Relaxed structures from a DFT study of an adlayer of CH3 on Si-terminated hexagonal MoSi2(10-11)

They can include metastable forms and reference structures, such as a clean host or a free molecule. Learned potentials proposed many of the starting structures, and made any amorphous part.

A slab (CH3Mo18Si42), relaxed in rev-vdW-DF2 with the first 27 atoms held:
64
Lattice="10.3614 0 0 -1.1248 10.3002 0 0 0 22.5" pbc="T T F"
Si 4.466 0.665 6
Si 9.451 2.389 6.018
Si 7.545 4.098 6
Si 2.169 5.822 6.018
Si 0.262 7.532 6
Si 5.248 9.255 6.018
Si 1.502 1.751 6.596
Si 4.58 5.184 6.596
Si 7.659 8.617 6.596
Si 7.383 1.099 7.139
Mo 5.476 2.832 7.148
Si 0.1 4.532 7.139
Mo 8.555 6.265 7.148
Si 3.179 7.965 7.139
Mo 1.273 9.699 7.148
Mo 9.818 0.487 7.717
Mo 2.536 3.92 7.717
Mo 5.614 7.354 7.717
Si 3.408 1.566 8.296
Mo 8.417 3.292 8.287
Si 6.487 4.999 8.296
Mo 1.134 6.726 8.287
Si -0.796 8.433 8.296
Mo 4.213 10.159 8.287
Si 0.491 2.657 8.839
Si 3.57 6.09 8.839
Si 6.649 9.524 8.839
Si 1.386 0.371 9.378
Si 6.365 2.116 9.418
Si 4.464 3.806 9.375
Si 9.439 5.516 9.424
Si 7.548 7.24 9.386
Si 2.171 8.976 9.426
Si 8.765 1.475 10.064
Si 1.493 4.908 10.079
Si 4.563 8.337 10.068
Mo 2.345 2.557 10.479
Mo 5.419 5.985 10.478
Si 0.099 7.673 10.503
Si 4.268 0.839 10.575
Si 7.36 4.263 10.59
Mo 8.486 9.412 10.563
Mo 6.673 0.204 11.139
Mo 9.789 3.62 11.181
Mo 2.512 7.054 11.185
Mo 5.266 3.05 11.605
Mo 8.348 6.465 11.624
Mo 1.076 9.912 11.613
Si 0.308 1.258 11.829
Si 3.4 4.706 11.829
Si 6.438 8.127 11.799
Si 7.652 2.379 12.238
Si 0.407 5.808 12.229
Si 3.48 9.278 12.221
Si -0.669 8.377 12.711
Si 8.647 0.132 12.781
Si 3.25 1.735 12.822
Si 1.5 3.426 12.835
Si 6.299 5.151 12.816
Si 4.6 6.881 12.844
C 7.555 9.982 14.625
H 7.262 8.938 14.803
H 7.955 0.341 15.129
H 8.549 10.157 15.06

A slab (CH3Mo18Si42), relaxed in rev-vdW-DF2 with the first 27 atoms held:
64
Lattice="10.3614 0 0 -1.1248 10.3002 0 0 0 22.5" pbc="T T F"
Si 4.466 0.665 6
Si 9.451 2.389 6.018
Si 7.545 4.098 6
Si 2.169 5.822 6.018
Si 0.262 7.532 6
Si 5.248 9.255 6.018
Si 1.502 1.751 6.596
Si 4.58 5.184 6.596
Si 7.659 8.617 6.596
Si 7.383 1.099 7.139
Mo 5.476 2.832 7.148
Si 0.1 4.532 7.139
Mo 8.555 6.265 7.148
Si 3.179 7.965 7.139
Mo 1.273 9.699 7.148
Mo 9.818 0.487 7.717
Mo 2.536 3.92 7.717
Mo 5.614 7.354 7.717
Si 3.408 1.566 8.296
Mo 8.417 3.292 8.287
Si 6.487 4.999 8.296
Mo 1.134 6.726 8.287
Si -0.796 8.433 8.296
Mo 4.213 10.159 8.287
Si 0.491 2.657 8.839
Si 3.57 6.09 8.839
Si 6.649 9.524 8.839
Si 1.386 0.373 9.372
Si 6.359 2.107 9.44
Si 4.469 3.808 9.365
Si 9.432 5.542 9.421
Si 7.544 7.233 9.376
Si 2.159 8.975 9.43
Si 8.761 1.49 10.117
Si 1.48 4.917 10.074
Si 4.563 8.354 10.088
Mo 2.333 2.558 10.478
Mo 5.424 5.992 10.467
Mo 8.497 9.42 10.465
Si 4.273 0.85 10.583
Si 0.069 7.706 10.588
Si 7.352 4.226 10.661
Mo 9.805 3.649 11.13
Mo 6.707 0.196 11.201
Mo 2.502 7.067 11.18
Mo 5.234 3.067 11.591
Mo 8.338 6.478 11.617
Mo 1.047 9.925 11.611
Si 0.297 1.289 11.846
Si 3.38 4.717 11.805
Si 6.474 8.135 11.824
Si 0.386 5.835 12.221
Si 3.45 9.302 12.236
Si 7.601 2.397 12.449
Si 3.231 1.731 12.83
Si 1.482 3.448 12.818
Si 6.236 5.175 12.809
Si 4.543 6.893 12.812
Si 9.392 8.594 12.815
Si 7.655 10.271 12.79
C 8.037 2.748 14.284
H 8.078 3.836 14.446
H 9 2.311 14.579
H 7.232 2.326 14.907

A slab (CH3Mo18Si42), relaxed in rev-vdW-DF2 with the first 27 atoms held:
64
Lattice="10.3614 0 0 -1.1248 10.3002 0 0 0 22.5" pbc="T T F"
Si 4.466 0.665 6
Si 9.451 2.389 6.018
Si 7.545 4.098 6
Si 2.169 5.822 6.018
Si 0.262 7.532 6
Si 5.248 9.255 6.018
Si 1.502 1.751 6.596
Si 4.58 5.184 6.596
Si 7.659 8.617 6.596
Si 7.383 1.099 7.139
Mo 5.476 2.832 7.148
Si 0.1 4.532 7.139
Mo 8.555 6.265 7.148
Si 3.179 7.965 7.139
Mo 1.273 9.699 7.148
Mo 9.818 0.487 7.717
Mo 2.536 3.92 7.717
Mo 5.614 7.354 7.717
Si 3.408 1.566 8.296
Mo 8.417 3.292 8.287
Si 6.487 4.999 8.296
Mo 1.134 6.726 8.287
Si -0.796 8.433 8.296
Mo 4.213 10.159 8.287
Si 0.491 2.657 8.839
Si 3.57 6.09 8.839
Si 6.649 9.524 8.839
Si 1.393 0.372 9.373
Si 6.359 2.104 9.431
Si 4.475 3.808 9.376
Si 9.438 5.535 9.423
Si 7.546 7.239 9.371
Si 2.167 8.973 9.418
Si 8.761 1.476 10.065
Si 1.479 4.908 10.075
Si 4.566 8.348 10.084
Mo 2.374 2.554 10.508
Mo 5.421 5.991 10.476
Mo 8.498 9.424 10.48
Si 4.27 0.839 10.613
Si 7.342 4.266 10.591
Si 0.06 7.69 10.57
Mo 9.78 3.621 11.15
Mo 6.703 0.187 11.169
Mo 2.491 7.066 11.169
Mo 5.291 3.079 11.627
Mo 8.339 6.486 11.604
Mo 1.036 9.894 11.608
Si 0.252 1.258 11.838
Si 3.369 4.72 11.801
Si 6.478 8.147 11.836
Si 7.696 2.382 12.216
Si 0.37 5.844 12.234
Si 3.453 9.256 12.219
Si 1.397 3.498 12.834
Si 6.32 5.227 12.815
Si 4.545 6.88 12.822
Si 9.371 8.581 12.819
Si 8.765 0.005 12.857
Si 2.784 1.595 12.932
H 4.985 2.885 13.739
C 4.277 2.056 14.045
H 4.883 1.167 14.266
H 3.869 2.47 14.981

A slab (CH3Mo18Si42), relaxed in rev-vdW-DF2 with the first 27 atoms held:
64
Lattice="10.3614 0 0 -1.1248 10.3002 0 0 0 22.5" pbc="T T F"
Si 4.466 0.665 6
Si 9.451 2.389 6.018
Si 7.545 4.098 6
Si 2.169 5.822 6.018
Si 0.262 7.532 6
Si 5.248 9.255 6.018
Si 1.502 1.751 6.596
Si 4.58 5.184 6.596
Si 7.659 8.617 6.596
Si 7.383 1.099 7.139
Mo 5.476 2.832 7.148
Si 0.1 4.532 7.139
Mo 8.555 6.265 7.148
Si 3.179 7.965 7.139
Mo 1.273 9.699 7.148
Mo 9.818 0.487 7.717
Mo 2.536 3.92 7.717
Mo 5.614 7.354 7.717
Si 3.408 1.566 8.296
Mo 8.417 3.292 8.287
Si 6.487 4.999 8.296
Mo 1.134 6.726 8.287
Si -0.796 8.433 8.296
Mo 4.213 10.159 8.287
Si 0.491 2.657 8.839
Si 3.57 6.09 8.839
Si 6.649 9.524 8.839
Si 1.397 0.375 9.376
Si 6.359 2.102 9.423
Si 4.467 3.806 9.371
Si 9.45 5.54 9.418
Si 7.551 7.239 9.373
Si 2.155 8.971 9.431
Si 8.761 1.474 10.075
Si 1.487 4.915 10.084
Si 4.557 8.343 10.065
Mo 2.342 2.558 10.476
Mo 5.419 5.991 10.48
Mo 8.532 9.421 10.508
Si 4.263 0.833 10.591
Si 7.342 4.256 10.57
Si 0.066 7.705 10.613
Mo 6.702 0.187 11.151
Mo 9.773 3.633 11.168
Mo 2.499 7.053 11.169
Mo 5.26 3.053 11.604
Mo 8.319 6.46 11.607
Mo 1.086 9.946 11.628
Si 0.289 1.287 11.801
Si 3.399 4.714 11.836
Si 6.41 8.125 11.837
Si 7.652 2.411 12.235
Si 0.374 5.822 12.219
Si 3.493 9.249 12.216
Si 8.681 0.065 12.833
Si 3.241 1.794 12.816
Si 1.466 3.447 12.821
Si 6.292 5.148 12.819
Si 4.561 6.872 12.856
Si 8.941 8.461 12.932
H 0.775 9.763 13.737
C 0.078 8.923 14.038
H 0.692 8.036 14.244
H -0.327 9.322 14.982

A slab (C3H9Mo18Si42), relaxed in rev-vdW-DF2 with the first 27 atoms held:
72
Lattice="10.3614 0 0 -1.1248 10.3002 0 0 0 22.5" pbc="T T F"
Si 4.466 0.665 6
Si 9.451 2.389 6.018
Si 7.545 4.098 6
Si 2.169 5.822 6.018
Si 0.262 7.532 6
Si 5.248 9.255 6.018
Si 1.502 1.751 6.596
Si 4.58 5.184 6.596
Si 7.659 8.617 6.596
Si 7.383 1.099 7.139
Mo 5.476 2.832 7.148
Si 0.1 4.532 7.139
Mo 8.555 6.265 7.148
Si 3.179 7.965 7.139
Mo 1.273 9.699 7.148
Mo 9.818 0.487 7.717
Mo 2.536 3.92 7.717
Mo 5.614 7.354 7.717
Si 3.408 1.566 8.296
Mo 8.417 3.292 8.287
Si 6.487 4.999 8.296
Mo 1.134 6.726 8.287
Si -0.796 8.433 8.296
Mo 4.213 10.159 8.287
Si 0.491 2.657 8.839
Si 3.57 6.09 8.839
Si 6.649 9.524 8.839
Si 1.382 0.369 9.389
Si 6.373 2.097 9.408
Si 4.461 3.802 9.389
Si 9.452 5.53 9.408
Si 7.54 7.235 9.389
Si 2.169 8.963 9.408
Si 8.775 1.461 10.047
Si 1.492 4.894 10.047
Si 4.571 8.328 10.047
Si 4.297 0.8 10.491
Si 7.376 4.234 10.491
Si 0.093 7.667 10.491
Mo 2.334 2.537 10.558
Mo 5.413 5.97 10.558
Mo 8.492 9.404 10.558
Mo 6.693 0.201 11.147
Mo 9.772 3.635 11.147
Mo 2.49 7.068 11.146
Mo 5.296 3.023 11.614
Mo 8.375 6.457 11.614
Mo 1.092 9.89 11.614
Si 0.279 1.233 11.814
Si 3.358 4.667 11.813
Si 6.436 8.1 11.813
Si 7.71 2.351 12.218
Si 0.427 5.785 12.217
Si 3.506 9.218 12.218
Si 3.543 1.508 12.709
Si 6.622 4.941 12.709
Si -0.661 8.375 12.709
Si 8.682 0.096 12.792
Si 1.4 3.53 12.792
Si 4.478 6.962 12.792
C 1.419 3.07 14.639
C 4.495 6.496 14.638
C 7.572 9.93 14.638
H 1.108 2.03 14.812
H 4.205 5.45 14.806
H 7.265 8.888 14.807
H 7.979 0.296 15.144
H 2.417 3.218 15.078
H 0.708 3.741 15.145
H 5.486 6.663 15.084
H 3.766 7.151 15.142
H 8.567 10.082 15.082

A slab (C3H9Mo18Si42), relaxed in rev-vdW-DF2 with the first 27 atoms held:
72
Lattice="10.3614 0 0 -1.1248 10.3002 0 0 0 22.5" pbc="T T F"
Si 4.466 0.665 6
Si 9.451 2.389 6.018
Si 7.545 4.098 6
Si 2.169 5.822 6.018
Si 0.262 7.532 6
Si 5.248 9.255 6.018
Si 1.502 1.751 6.596
Si 4.58 5.184 6.596
Si 7.659 8.617 6.596
Si 7.383 1.099 7.139
Mo 5.476 2.832 7.148
Si 0.1 4.532 7.139
Mo 8.555 6.265 7.148
Si 3.179 7.965 7.139
Mo 1.273 9.699 7.148
Mo 9.818 0.487 7.717
Mo 2.536 3.92 7.717
Mo 5.614 7.354 7.717
Si 3.408 1.566 8.296
Mo 8.417 3.292 8.287
Si 6.487 4.999 8.296
Mo 1.134 6.726 8.287
Si -0.796 8.433 8.296
Mo 4.213 10.159 8.287
Si 0.491 2.657 8.839
Si 3.57 6.09 8.839
Si 6.649 9.524 8.839
Si 1.382 0.368 9.372
Si 6.35 2.098 9.406
Si 4.459 3.801 9.383
Si 9.447 5.526 9.418
Si 7.536 7.238 9.391
Si 2.175 8.986 9.428
Si 8.767 1.47 10.056
Si 1.489 4.906 10.064
Si 4.563 8.336 10.067
Mo 2.346 2.55 10.467
Si 7.383 4.227 10.501
Mo 5.403 5.964 10.542
Si 0.09 7.683 10.483
Si 4.28 0.788 10.641
Mo 8.483 9.408 10.566
Mo 6.711 0.214 11.089
Mo 9.8 3.627 11.184
Mo 2.489 7.075 11.178
Mo 5.267 3.032 11.612
Mo 8.359 6.462 11.618
Mo 1.066 9.921 11.587
Si 0.299 1.25 11.817
Si 3.354 4.674 11.8
Si 6.401 8.122 11.839
Si 7.679 2.336 12.226
Si 0.418 5.834 12.216
Si 3.454 9.274 12.454
Si 6.585 4.952 12.688
Si -0.633 8.366 12.712
Si 8.651 0.11 12.784
Si 3.185 1.73 12.797
Si 1.484 3.418 12.83
Si 4.477 6.905 12.766
C 3.802 9.646 14.308
H 5.011 0.437 14.43
C 4.502 6.374 14.598
C 7.621 9.967 14.632
H 4.32 5.296 14.718
H 4.732 9.185 14.667
H 7.391 8.91 14.828
H 2.954 9.294 14.915
H 8.622 10.191 15.032
H 5.454 6.632 15.086
H 3.689 6.919 15.102
H 8.011 0.294 15.16

A slab (C3H9Mo18Si42), relaxed in rev-vdW-DF2 with the first 27 atoms held:
72
Lattice="10.3614 0 0 -1.1248 10.3002 0 0 0 22.5" pbc="T T F"
Si 4.466 0.665 6
Si 9.451 2.389 6.018
Si 7.545 4.098 6
Si 2.169 5.822 6.018
Si 0.262 7.532 6
Si 5.248 9.255 6.018
Si 1.502 1.751 6.596
Si 4.58 5.184 6.596
Si 7.659 8.617 6.596
Si 7.383 1.099 7.139
Mo 5.476 2.832 7.148
Si 0.1 4.532 7.139
Mo 8.555 6.265 7.148
Si 3.179 7.965 7.139
Mo 1.273 9.699 7.148
Mo 9.818 0.487 7.717
Mo 2.536 3.92 7.717
Mo 5.614 7.354 7.717
Si 3.408 1.566 8.296
Mo 8.417 3.292 8.287
Si 6.487 4.999 8.296
Mo 1.134 6.726 8.287
Si -0.796 8.433 8.296
Mo 4.213 10.159 8.287
Si 0.491 2.657 8.839
Si 3.57 6.09 8.839
Si 6.649 9.524 8.839
Si 1.382 0.369 9.389
Si 6.373 2.097 9.408
Si 4.461 3.802 9.389
Si 9.451 5.53 9.408
Si 7.54 7.235 9.389
Si 2.169 8.964 9.408
Si 8.774 1.461 10.047
Si 1.492 4.894 10.047
Si 4.571 8.328 10.047
Si 4.296 0.801 10.491
Si 7.375 4.234 10.491
Si 0.093 7.667 10.491
Mo 2.334 2.537 10.558
Mo 5.413 5.971 10.558
Mo 8.492 9.404 10.558
Mo 6.693 0.202 11.146
Mo 9.772 3.635 11.147
Mo 2.489 7.068 11.146
Mo 5.296 3.023 11.614
Mo 8.375 6.457 11.614
Mo 1.092 9.89 11.614
Si 0.278 1.233 11.813
Si 3.358 4.667 11.814
Si 6.436 8.1 11.813
Si 7.71 2.35 12.218
Si 0.427 5.784 12.218
Si 3.506 9.218 12.218
Si 3.542 1.509 12.71
Si 6.621 4.942 12.71
Si -0.66 8.375 12.71
Si 8.679 0.095 12.792
Si 1.399 3.529 12.792
Si 4.478 6.963 12.792
C 1.412 3.064 14.638
C 4.493 6.498 14.639
C 7.567 9.927 14.638
H 1.147 2.01 14.806
H 4.218 5.447 14.807
H 7.313 8.87 14.803
H 7.935 0.254 15.134
H 2.396 3.257 15.091
H 0.663 3.699 15.135
H 5.479 6.682 15.088
H 3.751 7.142 15.138
H 8.548 10.13 15.093

A slab (C3H9Mo18Si42), relaxed in rev-vdW-DF2 with the first 27 atoms held:
72
Lattice="10.3614 0 0 -1.1248 10.3002 0 0 0 22.5" pbc="T T F"
Si 4.466 0.665 6
Si 9.451 2.389 6.018
Si 7.545 4.098 6
Si 2.169 5.822 6.018
Si 0.262 7.532 6
Si 5.248 9.255 6.018
Si 1.502 1.751 6.596
Si 4.58 5.184 6.596
Si 7.659 8.617 6.596
Si 7.383 1.099 7.139
Mo 5.476 2.832 7.148
Si 0.1 4.532 7.139
Mo 8.555 6.265 7.148
Si 3.179 7.965 7.139
Mo 1.273 9.699 7.148
Mo 9.818 0.487 7.717
Mo 2.536 3.92 7.717
Mo 5.614 7.354 7.717
Si 3.408 1.566 8.296
Mo 8.417 3.292 8.287
Si 6.487 4.999 8.296
Mo 1.134 6.726 8.287
Si -0.796 8.433 8.296
Mo 4.213 10.159 8.287
Si 0.491 2.657 8.839
Si 3.57 6.09 8.839
Si 6.649 9.524 8.839
Si 1.379 0.374 9.384
Si 6.372 2.089 9.428
Si 4.466 3.802 9.381
Si 9.446 5.556 9.408
Si 7.534 7.232 9.379
Si 2.153 8.963 9.414
Si 1.477 4.899 10.046
Si 8.766 1.473 10.094
Si 4.566 8.346 10.062
Si 4.308 0.811 10.49
Si 7.378 4.193 10.546
Mo 5.411 5.983 10.543
Mo 8.501 9.414 10.467
Mo 2.323 2.536 10.559
Si 0.071 7.694 10.575
Mo 9.793 3.652 11.1
Mo 2.483 7.07 11.144
Mo 6.724 0.189 11.209
Mo 5.272 3.04 11.598
Mo 8.361 6.474 11.605
Mo 1.061 9.906 11.613
Si 0.259 1.27 11.821
Si 3.336 4.662 11.793
Si 6.473 8.12 11.829
Si 0.399 5.8 12.223
Si 3.467 9.23 12.229
Si 7.682 2.383 12.464
Si 3.568 1.482 12.714
Si 6.528 5.006 12.674
Si 1.364 3.545 12.785
Si 4.454 6.97 12.772
Si 9.411 8.575 12.803
Si 7.678 10.233 12.806
C 7.995 2.627 14.347
C 1.45 3.086 14.63
H 8.064 3.7 14.583
C 4.492 6.547 14.627
H 8.917 2.132 14.681
H 1.158 2.042 14.814
H 4.21 5.503 14.825
H 7.136 2.201 14.891
H 2.462 3.246 15.032
H 5.484 6.739 15.059
H 3.759 7.208 15.116
H 0.752 3.748 15.166

A slab (C4H12Mo18Si42), relaxed in rev-vdW-DF2 with the first 27 atoms held:
76
Lattice="10.3614 0 0 -1.1248 10.3002 0 0 0 22.5" pbc="T T F"
Si 4.466 0.665 6
Si 9.451 2.389 6.018
Si 7.545 4.098 6
Si 2.169 5.822 6.018
Si 0.262 7.532 6
Si 5.248 9.255 6.018
Si 1.502 1.751 6.596
Si 4.58 5.184 6.596
Si 7.659 8.617 6.596
Si 7.383 1.099 7.139
Mo 5.476 2.832 7.148
Si 0.1 4.532 7.139
Mo 8.555 6.265 7.148
Si 3.179 7.965 7.139
Mo 1.273 9.699 7.148
Mo 9.818 0.487 7.717
Mo 2.536 3.92 7.717
Mo 5.614 7.354 7.717
Si 3.408 1.566 8.296
Mo 8.417 3.292 8.287
Si 6.487 4.999 8.296
Mo 1.134 6.726 8.287
Si -0.796 8.433 8.296
Mo 4.213 10.159 8.287
Si 0.491 2.657 8.839
Si 3.57 6.09 8.839
Si 6.649 9.524 8.839
Si 1.376 0.371 9.389
Si 6.379 2.099 9.422
Si 4.465 3.8 9.381
Si 9.442 5.533 9.403
Si 7.536 7.231 9.386
Si 2.165 8.966 9.409
Si 1.487 4.892 10.043
Si 4.567 8.342 10.049
Si 8.775 1.462 10.067
Si 4.3 0.812 10.481
Mo 5.411 5.98 10.534
Si 0.097 7.66 10.492
Mo 8.491 9.395 10.541
Mo 2.332 2.532 10.562
Si 7.385 4.19 10.552
Mo 9.801 3.642 11.099
Mo 6.699 0.209 11.181
Mo 2.497 7.071 11.155
Mo 5.283 3.041 11.595
Mo 8.367 6.457 11.608
Mo 1.083 9.896 11.609
Si 0.245 1.247 11.843
Si 3.338 4.652 11.803
Si 6.438 8.098 11.809
Si 0.421 5.769 12.216
Si 3.49 9.242 12.217
Si 7.697 2.377 12.462
Si 3.584 1.486 12.717
Si 6.5 5.023 12.668
Si -0.679 8.392 12.689
Si 8.697 0.01 12.77
Si 1.373 3.523 12.793
Si 4.469 6.953 12.776
C 8.016 2.709 14.335
H 8.112 3.795 14.494
C 1.461 3.068 14.64
C 4.5 6.548 14.639
C 7.574 9.765 14.603
H 8.932 2.227 14.7
H 7.492 8.675 14.715
H 1.204 2.015 14.828
H 4.137 5.531 14.844
H 7.15 2.35 14.916
H 2.467 3.259 15.044
H 5.507 6.66 15.066
H 3.825 7.269 15.128
H 8.48 10.107 15.124
H 6.697 10.232 15.076
H 0.742 3.708 15.173

A slab (C4H12Mo18Si42), relaxed in rev-vdW-DF2 with the first 27 atoms held:
76
Lattice="10.3614 0 0 -1.1248 10.3002 0 0 0 22.5" pbc="T T F"
Si 4.466 0.665 6
Si 9.451 2.389 6.018
Si 7.545 4.098 6
Si 2.169 5.822 6.018
Si 0.262 7.532 6
Si 5.248 9.255 6.018
Si 1.502 1.751 6.596
Si 4.58 5.184 6.596
Si 7.659 8.617 6.596
Si 7.383 1.099 7.139
Mo 5.476 2.832 7.148
Si 0.1 4.532 7.139
Mo 8.555 6.265 7.148
Si 3.179 7.965 7.139
Mo 1.273 9.699 7.148
Mo 9.818 0.487 7.717
Mo 2.536 3.92 7.717
Mo 5.614 7.354 7.717
Si 3.408 1.566 8.296
Mo 8.417 3.292 8.287
Si 6.487 4.999 8.296
Mo 1.134 6.726 8.287
Si -0.796 8.433 8.296
Mo 4.213 10.159 8.287
Si 0.491 2.657 8.839
Si 3.57 6.09 8.839
Si 6.649 9.524 8.839
Si 1.379 0.365 9.372
Si 6.345 2.098 9.408
Si 4.454 3.801 9.381
Si 9.448 5.529 9.428
Si 7.537 7.237 9.385
Si 2.167 8.992 9.42
Si 8.763 1.479 10.055
Si 1.481 4.915 10.096
Si 4.558 8.334 10.06
Mo 2.344 2.547 10.455
Si 7.384 4.238 10.487
Mo 5.402 5.959 10.545
Si 0.101 7.633 10.539
Mo 8.483 9.415 10.546
Si 4.281 0.783 10.643
Mo 6.716 0.213 11.096
Mo 2.522 7.084 11.118
Mo 9.799 3.63 11.201
Mo 5.26 3.038 11.609
Mo 8.346 6.479 11.598
Mo 1.059 9.921 11.587
Si 0.298 1.25 11.814
Si 3.338 4.692 11.809
Si 6.384 8.105 11.825
Si 7.672 2.35 12.222
Si 0.393 5.837 12.479
Si 3.451 9.251 12.456
Si 6.632 4.929 12.696
Si -0.746 8.435 12.672
Si 8.645 0.101 12.771
Si 3.194 1.725 12.787
Si 1.478 3.369 12.787
Si 4.452 6.898 12.764
C 3.789 9.636 14.312
H 4.991 0.428 14.432
C 0.685 6.033 14.373
C 4.535 6.372 14.598
H 0.738 7.102 14.632
C 7.614 9.994 14.63
H 4.362 5.294 14.728
H 1.612 5.543 14.7
H 4.719 9.181 14.677
H 7.37 8.944 14.849
H -0.171 5.583 14.901
H 2.94 9.28 14.918
H 5.505 6.633 15.047
H 8.614 10.219 15.03
H 8.005 0.34 15.137
H 3.744 6.918 15.135

A slab (C4H12Mo18Si42), relaxed in rev-vdW-DF2 with the first 27 atoms held:
76
Lattice="10.3614 0 0 -1.1248 10.3002 0 0 0 22.5" pbc="T T F"
Si 4.466 0.665 6
Si 9.451 2.389 6.018
Si 7.545 4.098 6
Si 2.169 5.822 6.018
Si 0.262 7.532 6
Si 5.248 9.255 6.018
Si 1.502 1.751 6.596
Si 4.58 5.184 6.596
Si 7.659 8.617 6.596
Si 7.383 1.099 7.139
Mo 5.476 2.832 7.148
Si 0.1 4.532 7.139
Mo 8.555 6.265 7.148
Si 3.179 7.965 7.139
Mo 1.273 9.699 7.148
Mo 9.818 0.487 7.717
Mo 2.536 3.92 7.717
Mo 5.614 7.354 7.717
Si 3.408 1.566 8.296
Mo 8.417 3.292 8.287
Si 6.487 4.999 8.296
Mo 1.134 6.726 8.287
Si -0.796 8.433 8.296
Mo 4.213 10.159 8.287
Si 0.491 2.657 8.839
Si 3.57 6.09 8.839
Si 6.649 9.524 8.839
Si 1.378 0.369 9.374
Si 6.351 2.097 9.419
Si 4.462 3.8 9.377
Si 9.437 5.528 9.411
Si 7.532 7.231 9.387
Si 2.173 8.993 9.428
Si 8.77 1.469 10.074
Si 1.487 4.905 10.056
Si 4.56 8.354 10.071
Mo 2.344 2.549 10.467
Mo 5.401 5.977 10.52
Si 0.095 7.677 10.478
Mo 8.489 9.393 10.544
Si 4.287 0.795 10.643
Si 7.389 4.179 10.562
Mo 6.728 0.216 11.114
Mo 9.823 3.639 11.131
Mo 2.492 7.078 11.174
Mo 5.253 3.049 11.598
Mo 8.355 6.457 11.614
Mo 1.061 9.928 11.588
Si 0.261 1.248 11.842
Si 3.34 4.669 11.786
Si 6.406 8.109 11.832
Si 0.423 5.823 12.209
Si 7.655 2.344 12.456
Si 3.449 9.298 12.471
Si 6.474 5.02 12.649
Si -0.641 8.373 12.694
Si 8.67 0.015 12.759
Si 3.192 1.737 12.806
Si 1.468 3.414 12.82
Si 4.455 6.908 12.758
C 8.054 2.743 14.303
C 3.768 9.623 14.34
H 8.129 3.834 14.43
H 4.963 0.413 14.486
H 9.004 2.298 14.63
C 4.481 6.376 14.595
C 7.64 9.798 14.598
H 4.336 5.293 14.716
H 7.502 8.716 14.737
H 4.7 9.165 14.698
H 7.23 2.377 14.937
H 2.917 9.248 14.931
H 8.603 10.092 15.041
H 7.961 0.026 15.133
H 5.417 6.67 15.094
H 3.642 6.894 15.084

A slab (C4H12Mo18Si42), relaxed in rev-vdW-DF2 with the first 27 atoms held:
76
Lattice="10.3614 0 0 -1.1248 10.3002 0 0 0 22.5" pbc="T T F"
Si 4.466 0.665 6
Si 9.451 2.389 6.018
Si 7.545 4.098 6
Si 2.169 5.822 6.018
Si 0.262 7.532 6
Si 5.248 9.255 6.018
Si 1.502 1.751 6.596
Si 4.58 5.184 6.596
Si 7.659 8.617 6.596
Si 7.383 1.099 7.139
Mo 5.476 2.832 7.148
Si 0.1 4.532 7.139
Mo 8.555 6.265 7.148
Si 3.179 7.965 7.139
Mo 1.273 9.699 7.148
Mo 9.818 0.487 7.717
Mo 2.536 3.92 7.717
Mo 5.614 7.354 7.717
Si 3.408 1.566 8.296
Mo 8.417 3.292 8.287
Si 6.487 4.999 8.296
Mo 1.134 6.726 8.287
Si -0.796 8.433 8.296
Mo 4.213 10.159 8.287
Si 0.491 2.657 8.839
Si 3.57 6.09 8.839
Si 6.649 9.524 8.839
Si 1.38 0.37 9.377
Si 6.362 2.09 9.427
Si 4.472 3.802 9.381
Si 9.439 5.52 9.404
Si 7.539 7.231 9.379
Si 2.175 8.985 9.406
Si 1.488 4.888 10.039
Si 8.77 1.463 10.058
Si 4.563 8.349 10.053
Mo 2.375 2.543 10.508
Mo 5.405 5.982 10.531
Si 0.086 7.652 10.477
Mo 8.49 9.394 10.541
Si 4.271 0.838 10.592
Si 7.38 4.18 10.562
Mo 9.823 3.631 11.116
Mo 6.688 0.209 11.172
Mo 2.488 7.073 11.154
Mo 5.294 3.068 11.612
Mo 8.365 6.452 11.608
Mo 1.054 9.889 11.605
Si 3.321 4.677 11.772
Si 6.435 8.098 11.803
Si 0.219 1.248 11.857
Si 0.424 5.809 12.198
Si 3.462 9.263 12.215
Si 7.698 2.371 12.448
Si 6.498 5.067 12.655
Si -0.693 8.382 12.678
Si 8.681 0.018 12.771
Si 4.457 6.974 12.768
Si 2.798 1.581 12.935
Si 1.417 3.473 12.852
H 4.955 2.897 13.75
C 4.292 2.033 14.055
H 4.933 1.159 14.232
C 8.053 2.749 14.309
H 8.123 3.839 14.445
H 9.004 2.305 14.637
C 4.48 6.553 14.628
C 7.585 9.773 14.602
H 7.448 8.688 14.719
H 4.101 5.539 14.821
H 7.233 2.37 14.941
H 3.882 2.395 15.011
H 5.483 6.652 15.066
H 3.805 7.273 15.118
H 8.524 10.07 15.093
H 6.75 10.285 15.105
